Relaxed surfaces of NaSr15Ir8Ta8O48 (P1)

Miller indices refer to the conventional cell with roughly a = 11.3 Å, b = 11.2 Å, c = 11.2 Å, alpha = 60.1°, beta = 59.9°, gamma = 90.0°. A slab's termination, or an adsorbate's site, needn't be the most stable one. Unless it was free, the lattice is the bulk crystal's, which may come from another functional.

A (001) slab (16 Ir, 2 Na, 96 O, 30 Sr and 16 Ta atoms, net moment 5.7 μB), relaxed in r2SCAN with the first 79 atoms held:
160
Lattice="11.1943 0 0 0.003 11.3069 0 0 0 29.6626" pbc="T T F"
O 2.767 0.302 11.708
O 0.198 2.434 11.708
O 5.569 2.573 11.702
Sr 8.637 2.921 11.716
O 5.668 8.235 11.706
O 0.013 8.279 11.698
Sr 0.028 0.026 11.757
Sr 5.744 0.026 11.76
O 8.384 0.284 11.779
Sr 2.835 2.906 11.78
Sr 0.167 5.704 11.779
Sr 5.677 5.662 11.764
O 2.795 5.905 11.778
O 8.338 5.991 11.775
Sr 2.881 8.453 11.79
Sr 8.502 8.541 11.757
O 7.18 4.172 13.546
O 4.304 4.38 13.521
O 9.921 4.439 13.511
O 1.538 9.876 13.521
O 4.295 10.045 13.457
O 1.549 4.221 13.597
O 7.158 9.839 13.566
O 9.9 10.059 13.55
Ta 8.413 0.042 13.728
Ir 0.031 2.88 13.709
Ir 5.629 2.858 13.729
Ta 8.398 5.698 13.713
Ir 0.027 8.52 13.729
Ta 2.831 0.027 13.751
Ta 2.879 5.689 13.759
Ir 5.628 8.5 13.75
O 1.356 1.327 13.941
O 6.923 1.301 13.94
O 4.105 1.513 13.894
O 9.706 1.527 13.876
O 1.375 6.994 13.905
O 4.112 7.183 13.861
O 9.688 7.181 13.931
O 6.933 6.947 14.014
Sr 0.033 5.708 15.648
Sr 11.134 0.03 15.7
Sr 8.341 2.803 15.66
Sr 2.77 2.892 15.682
O 5.662 3.144 15.748
O 8.565 5.371 15.735
O 2.859 5.463 15.695
Na 5.473 5.723 15.698
Sr 2.829 8.496 15.699
Sr 8.269 8.561 15.702
O 5.447 8.968 15.728
O 2.877 11.057 15.678
O 8.472 11.126 15.682
Sr 5.544 0.065 15.808
O 11.17 3.149 15.751
O 0.044 8.765 15.756
O 6.881 6.875 17.418
O 1.257 1.334 17.452
O 6.883 1.384 17.527
O 4.095 1.646 17.504
O 1.24 6.974 17.516
O 9.676 7.224 17.509
O 9.682 1.658 17.568
O 3.915 7.469 17.612
Ir 2.845 0.034 17.7
Ir 8.413 0.035 17.702
Ta 0.048 2.855 17.698
Ta 5.603 2.892 17.674
Ir 2.856 5.724 17.706
Ta 8.384 5.717 17.668
Ta 0.069 8.541 17.71
Ir 5.622 8.514 17.676
O 1.567 4.113 17.845
O 7.329 9.596 17.8
O 7.22 4.132 17.902
O 4.403 4.41 17.91
O 9.967 4.444 17.941
O 1.563 9.769 17.899
O 9.995 10.046 17.881
O 2.905 5.607 7.637
O 11.166 3.154 7.715
O 8.443 5.487 7.658
O 8.31 11.148 7.671
O 5.668 3.036 7.767
Sr 2.699 8.353 7.827
O 0.073 8.591 7.763
O 5.605 8.743 7.782
O 3.1 10.943 7.787
Sr 8.437 3.002 7.862
Sr 2.628 3.105 7.908
Sr 5.562 5.581 7.916
Sr 8.413 8.656 7.902
Sr 5.715 11.256 7.867
Na 10.757 0.192 8.021
Sr 11.019 5.602 8.016
O 1.26 1.199 9.407
O 4.036 1.59 9.541
O 6.837 6.967 9.523
Ta 2.772 0.027 9.6
O 6.81 1.285 9.611
O 9.492 1.788 9.614
O 1.26 6.986 9.602
O 4.066 7.3 9.615
O 9.65 7.293 9.594
Ir 8.416 0.056 9.708
Ir 0 2.841 9.707
Ta 5.636 2.836 9.722
Ir 2.811 5.69 9.706
Ir 8.407 5.68 9.713
Ta 5.622 8.488 9.718
Ta 11.193 8.508 9.682
O 9.995 10.052 9.839
O 1.677 3.978 9.887
O 7.139 4.085 9.888
O 4.394 4.387 9.854
O 1.634 9.726 9.888
O 7.165 9.742 9.87
O 4.407 10.094 9.991
O 10.084 4.52 10.093
O 4.518 10.178 18.128
O 0.072 2.62 19.609
O 5.649 2.696 19.61
O 5.902 8.01 19.593
O 11.16 8.214 19.603
O 8.473 0.309 19.729
O 2.745 0.38 19.711
O 2.769 5.852 19.739
O 8.438 5.909 19.697
Sr 2.934 8.577 19.739
Sr 0.069 0.08 19.8
Sr 5.7 0.175 19.82
Sr 2.867 2.96 19.844
Sr 0.111 5.701 19.827
Sr 8.497 8.605 19.814
Sr 8.491 2.898 19.864
Sr 5.629 5.595 19.854
Ir 5.662 8.59 21.518
O 4.237 10.036 21.452
O 7.089 10.038 21.511
Ta 2.847 0.141 21.577
Ta 8.468 0.128 21.607
O 9.832 4.368 21.623
Ta 2.852 5.794 21.616
Ta 8.456 5.8 21.623
O 4.24 7.14 21.631
O 1.488 10.016 21.626
O 9.841 10.016 21.647
O 1.482 4.367 21.69
O 4.229 4.361 21.685
O 7.094 4.365 21.678
O 7.097 7.141 21.734
O 4.247 1.478 21.806
O 7.096 1.494 21.837
O 9.846 1.482 21.809
Ir 0.067 2.924 21.823
Ir 5.665 2.919 21.838
O 1.485 7.145 21.839
O 9.846 7.128 21.823
Ir 0.072 8.573 21.809
O 1.487 1.489 21.859

A (001) slab (16 Ir, 2 Na, 96 O, 30 Sr and 16 Ta atoms, net moment 4.9 μB), relaxed in r2SCAN with the first 79 atoms held:
160
Lattice="11.1943 0 0 0.003 11.3069 0 0 0 29.6862" pbc="T T F"
O 9.921 4.439 11.741
O 1.549 4.221 11.827
O 7.18 4.172 11.776
O 4.304 4.38 11.751
O 7.158 9.839 11.797
O 1.538 9.876 11.752
O 9.9 10.059 11.78
Ir 0.031 2.88 11.939
Ta 8.398 5.698 11.943
Ta 2.831 0.027 11.981
Ta 8.413 0.042 11.958
Ir 5.629 2.858 11.959
Ta 2.879 5.689 11.989
Ir 0.027 8.52 11.959
Ir 5.628 8.5 11.98
O 4.105 1.513 12.124
O 9.706 1.527 12.106
O 1.375 6.994 12.135
O 4.112 7.183 12.091
O 1.356 1.327 12.171
O 6.923 1.301 12.17
O 6.933 6.947 12.244
O 9.688 7.181 12.161
Sr 11.134 0.03 13.93
Sr 8.341 2.803 13.89
Sr 2.77 2.892 13.912
O 2.859 5.463 13.925
Sr 0.033 5.708 13.878
Na 5.473 5.723 13.928
Sr 2.829 8.496 13.929
Sr 8.269 8.561 13.932
O 2.877 11.057 13.908
O 8.472 11.126 13.912
Sr 5.544 0.065 14.038
O 5.662 3.144 13.978
O 11.17 3.149 13.981
O 8.565 5.371 13.965
O 0.044 8.765 13.986
O 5.447 8.968 13.958
O 6.881 6.875 15.648
O 1.257 1.334 15.682
O 4.095 1.646 15.734
O 1.24 6.974 15.746
O 9.676 7.224 15.739
O 6.883 1.384 15.757
O 9.682 1.658 15.799
O 3.915 7.469 15.842
Ir 2.845 0.034 15.93
Ir 8.413 0.035 15.932
Ta 0.048 2.855 15.928
Ta 5.603 2.892 15.904
Ir 2.856 5.724 15.936
Ta 8.384 5.717 15.898
Ta 0.069 8.541 15.94
Ir 5.622 8.514 15.906
O 7.329 9.596 16.03
O 1.567 4.113 16.075
O 7.22 4.132 16.132
O 4.403 4.41 16.14
O 1.563 9.769 16.129
O 9.995 10.046 16.112
O 9.967 4.444 16.171
O 4.519 10.192 16.324
Sr 0.097 0.033 17.943
O 0.088 2.606 17.884
O 5.628 2.65 17.876
Sr 2.922 2.913 17.936
Sr 0.167 5.704 17.938
Sr 5.645 5.704 17.935
O 8.385 5.981 17.887
O 5.816 8.113 17.886
O 11.186 8.251 17.881
Sr 3.06 8.599 17.895
Sr 5.782 0.075 17.958
O 8.41 0.276 17.956
O 2.758 0.362 17.953
Sr 8.495 2.825 17.968
O 2.807 5.963 17.957
Sr 8.453 8.584 17.958
O 1.484 1.374 7.721
Ir 8.486 0.053 7.808
O 4.258 1.392 7.798
O 7.017 1.47 7.829
O 9.862 1.478 7.777
Ir 0.017 2.865 7.794
Ir 2.837 5.648 7.801
Ir 8.455 5.653 7.847
O 1.441 7.133 7.801
O 7.029 7.104 7.768
O 9.863 7.095 7.829
O 4.27 7.111 7.851
O 1.413 4.239 7.999
O 4.279 4.2 7.993
O 7.025 4.231 8.048
O 7.041 9.886 8.017
O 9.918 9.873 7.984
Ta 2.82 0.086 8.057
Ta 5.686 2.828 8.074
Ta 0.03 8.416 8.053
Ta 5.688 8.424 8.052
O 1.489 9.912 8.09
O 4.249 9.921 8.11
O 9.84 4.289 8.291
Sr 11.12 0.075 9.82
Sr 2.723 3.01 9.843
Sr 0.109 5.575 9.841
O 2.803 0.321 9.909
O 5.582 2.601 9.926
Sr 8.619 2.855 9.862
Sr 5.651 5.641 9.891
O 0.053 8.283 9.921
O 5.71 8.268 9.919
Sr 2.857 8.389 9.901
Sr 8.48 8.533 9.881
Sr 5.797 11.297 9.865
O 8.396 0.295 10.031
O 0.209 2.474 9.992
O 2.799 5.885 10.034
O 8.314 6.037 10.055
O 4.301 10.055 11.646
O 9.954 4.488 19.725
O 4.379 10.149 19.705
O 1.608 4.197 19.773
O 7.209 4.2 19.772
O 4.367 4.481 19.791
O 1.612 9.828 19.785
O 7.191 9.857 19.772
O 9.93 10.082 19.828
Ir 5.649 8.548 19.929
Ta 2.816 0.092 19.974
Ta 8.477 0.086 20.007
Ir 0.041 2.901 19.959
Ir 5.649 2.895 19.956
Ta 2.844 5.739 19.964
Ta 8.435 5.723 19.981
Ir 0.038 8.509 19.954
O 6.943 1.339 20.066
O 4.064 1.622 20.108
O 9.68 1.609 20.08
O 1.318 6.952 20.081
O 6.923 6.963 20.122
O 9.676 7.226 20.072
O 4.094 7.25 20.089
O 1.303 1.312 20.189
Na 0.07 11.018 21.614
Sr 2.695 8.624 21.748
Sr 8.389 8.647 21.743
Sr 5.595 11.272 21.725
Sr 2.596 2.929 21.766
Sr 8.407 2.927 21.783
Sr 5.578 5.564 21.765
Sr 11.165 5.723 21.789
O 2.872 5.499 21.908
O 8.482 5.487 21.907
O 2.999 11.099 21.884
O 8.316 11.163 21.911
O 5.76 3.099 21.997
O 0.035 3.266 21.974
O 0.08 8.577 21.995
O 5.684 8.755 21.954

A (021) slab (16 Ir, 2 Na, 96 O, 30 Sr and 16 Ta atoms, net moment 4 μB), relaxed in r2SCAN with the first 64 atoms held:
160
Lattice="11.3069 0 0 0.0501 15.8968 0 0 0 26.4102" pbc="T T F"
O 0.313 2.026 11.748
Sr 8.432 5.912 11.742
Sr 2.883 5.953 11.669
Ir 5.675 0.009 11.848
Ir 11.292 0.003 11.839
O 5.913 2.03 11.795
Ta 0.02 3.964 11.803
Ta 5.671 3.979 11.819
Ta 0.039 7.919 11.78
Ir 5.664 7.954 11.81
O 0.303 9.908 11.776
Sr 2.906 9.979 11.843
O 5.906 9.977 11.802
Ta 11.335 11.951 11.834
Sr 2.892 13.882 11.768
Sr 8.497 13.899 11.826
Sr 2.864 2.009 11.911
O 5.449 5.934 11.871
Sr 8.454 9.989 11.887
Ta 5.689 11.959 11.881
O 5.464 13.895 11.856
O 11.058 13.878 11.873
Sr 8.55 1.968 12.048
O 11 5.986 11.966
O 7.47 15.814 12.907
O 7.157 4.13 13.112
O 1.503 4.185 13.093
O 1.546 7.763 13.071
O 7.287 7.823 13.079
O 1.514 12.097 13.108
O 7.185 12.064 13.113
O 1.647 15.707 13.089
O 4.381 3.805 13.305
O 10.069 3.765 13.327
O 4.382 11.724 13.307
O 10.046 11.66 13.297
O 4.362 0.217 13.395
O 4.368 8.137 13.389
O 10.073 8.196 13.363
O 10.143 0.401 13.509
O 8.969 13.934 14.444
Sr 5.66 5.958 14.536
Na 5.724 13.904 14.471
Sr 0.067 14.014 14.543
O 2.602 1.956 14.617
Sr 5.656 2.015 14.633
Ir 2.843 3.987 14.626
Ir 8.51 3.967 14.631
Sr 0.031 5.906 14.627
O 3.088 6.014 14.638
O 8.779 6.009 14.571
Ta 8.485 7.956 14.639
O 2.574 9.909 14.577
Ir 2.86 11.935 14.632
Ir 8.501 11.957 14.63
Ta 2.894 15.88 14.597
Ir 8.515 15.882 14.614
Ta 2.864 7.969 14.658
O 8.236 9.912 14.674
Sr 5.663 9.971 14.684
O 3.146 13.955 14.66
Sr 0.027 2.038 14.771
O 8.064 1.966 14.803
Sr 11.334 9.966 14.752
O 9.626 3.9 7.592
O 4.098 3.895 7.792
Na 10.721 5.93 7.775
O 4.113 11.848 7.758
O 9.779 11.865 7.772
O 4.219 8.02 7.904
O 10.04 8.138 7.966
O 4.438 0.096 8.08
O 10.103 0.12 8.072
Ir 8.232 4.035 8.731
O 8.317 6.086 8.748
Ir 2.584 4.036 8.786
Ir 8.274 11.949 8.792
Ir 2.62 11.959 8.78
Sr 11.209 13.849 8.817
O 2.716 14.016 8.791
O 2.37 1.925 8.872
O 8.121 1.963 8.93
Sr 11.108 2.27 8.93
Sr 5.436 5.907 8.871
Ir 2.727 7.909 8.939
O 8.042 9.887 8.92
Sr 11.273 10.108 8.86
Sr 5.521 13.791 8.891
O 8.469 13.992 8.918
Sr 5.545 2.111 9.019
Ta 2.883 0.051 9.097
Ta 8.574 0.056 9.133
Ta 8.57 8.004 9.056
Sr 5.313 9.973 9.132
O 2.99 5.946 9.207
O 2.522 9.962 9.201
O 6.876 15.739 10.146
O 6.878 4.194 10.227
O 1.147 7.777 10.234
O 6.86 7.77 10.176
O 1.252 15.683 10.21
O 1.216 4.154 10.254
O 1.259 12.145 10.267
O 6.937 12.086 10.275
O 9.926 11.581 10.648
O 3.921 0.102 10.703
O 9.575 0.128 10.719
O 4.195 3.734 10.681
O 9.79 3.78 10.733
O 9.624 8.079 10.674
O 4.005 8.174 10.748
O 4.234 11.83 10.656
O 1.305 7.747 15.717
O 6.76 15.597 15.723
O 6.822 4.171 15.824
O 6.987 7.666 15.755
O 1.175 12.099 15.817
O 6.792 12.239 15.763
O 1.406 15.732 15.768
O 1.187 4.112 15.885
O 9.666 0.116 16.333
O 4.085 3.82 16.308
O 9.758 3.925 16.288
O 4.039 8.118 16.278
O 9.694 8.084 16.287
O 4.061 11.799 16.338
O 9.746 11.817 16.321
O 3.984 0.163 16.372
Ta 5.804 12.021 17.317
Sr 8.62 13.932 17.29
Sr 2.693 14.015 17.321
Ta 5.843 15.825 17.3
Sr 2.572 1.928 17.4
O 5.692 1.955 17.447
Ta 5.794 4.027 17.361
Ta 0.128 4.06 17.449
Sr 2.759 6.083 17.445
Sr 8.385 6.09 17.438
Ta 0.179 11.971 17.397
Sr 8.519 1.971 17.55
O 5.696 10.048 17.479
O 11.186 2.107 17.626
O 5.337 5.92 17.592
O 10.978 5.945 17.644
Sr 8.401 9.883 17.615
O 11.274 10.016 17.555
O 11.09 13.872 17.622
Ir 11.119 0.049 17.722
Ir 5.523 8.006 17.67
Ir 11.152 7.992 17.701
Sr 2.764 9.857 17.666
O 5.269 13.948 17.695
O 7.317 12.048 18.397
O 7.304 15.808 18.401
O 7.277 4.024 18.469
O 1.657 4.077 18.492
O 1.697 11.965 18.462
O 1.393 0.008 18.646
O 1.386 7.92 18.671
O 7.037 7.931 18.672
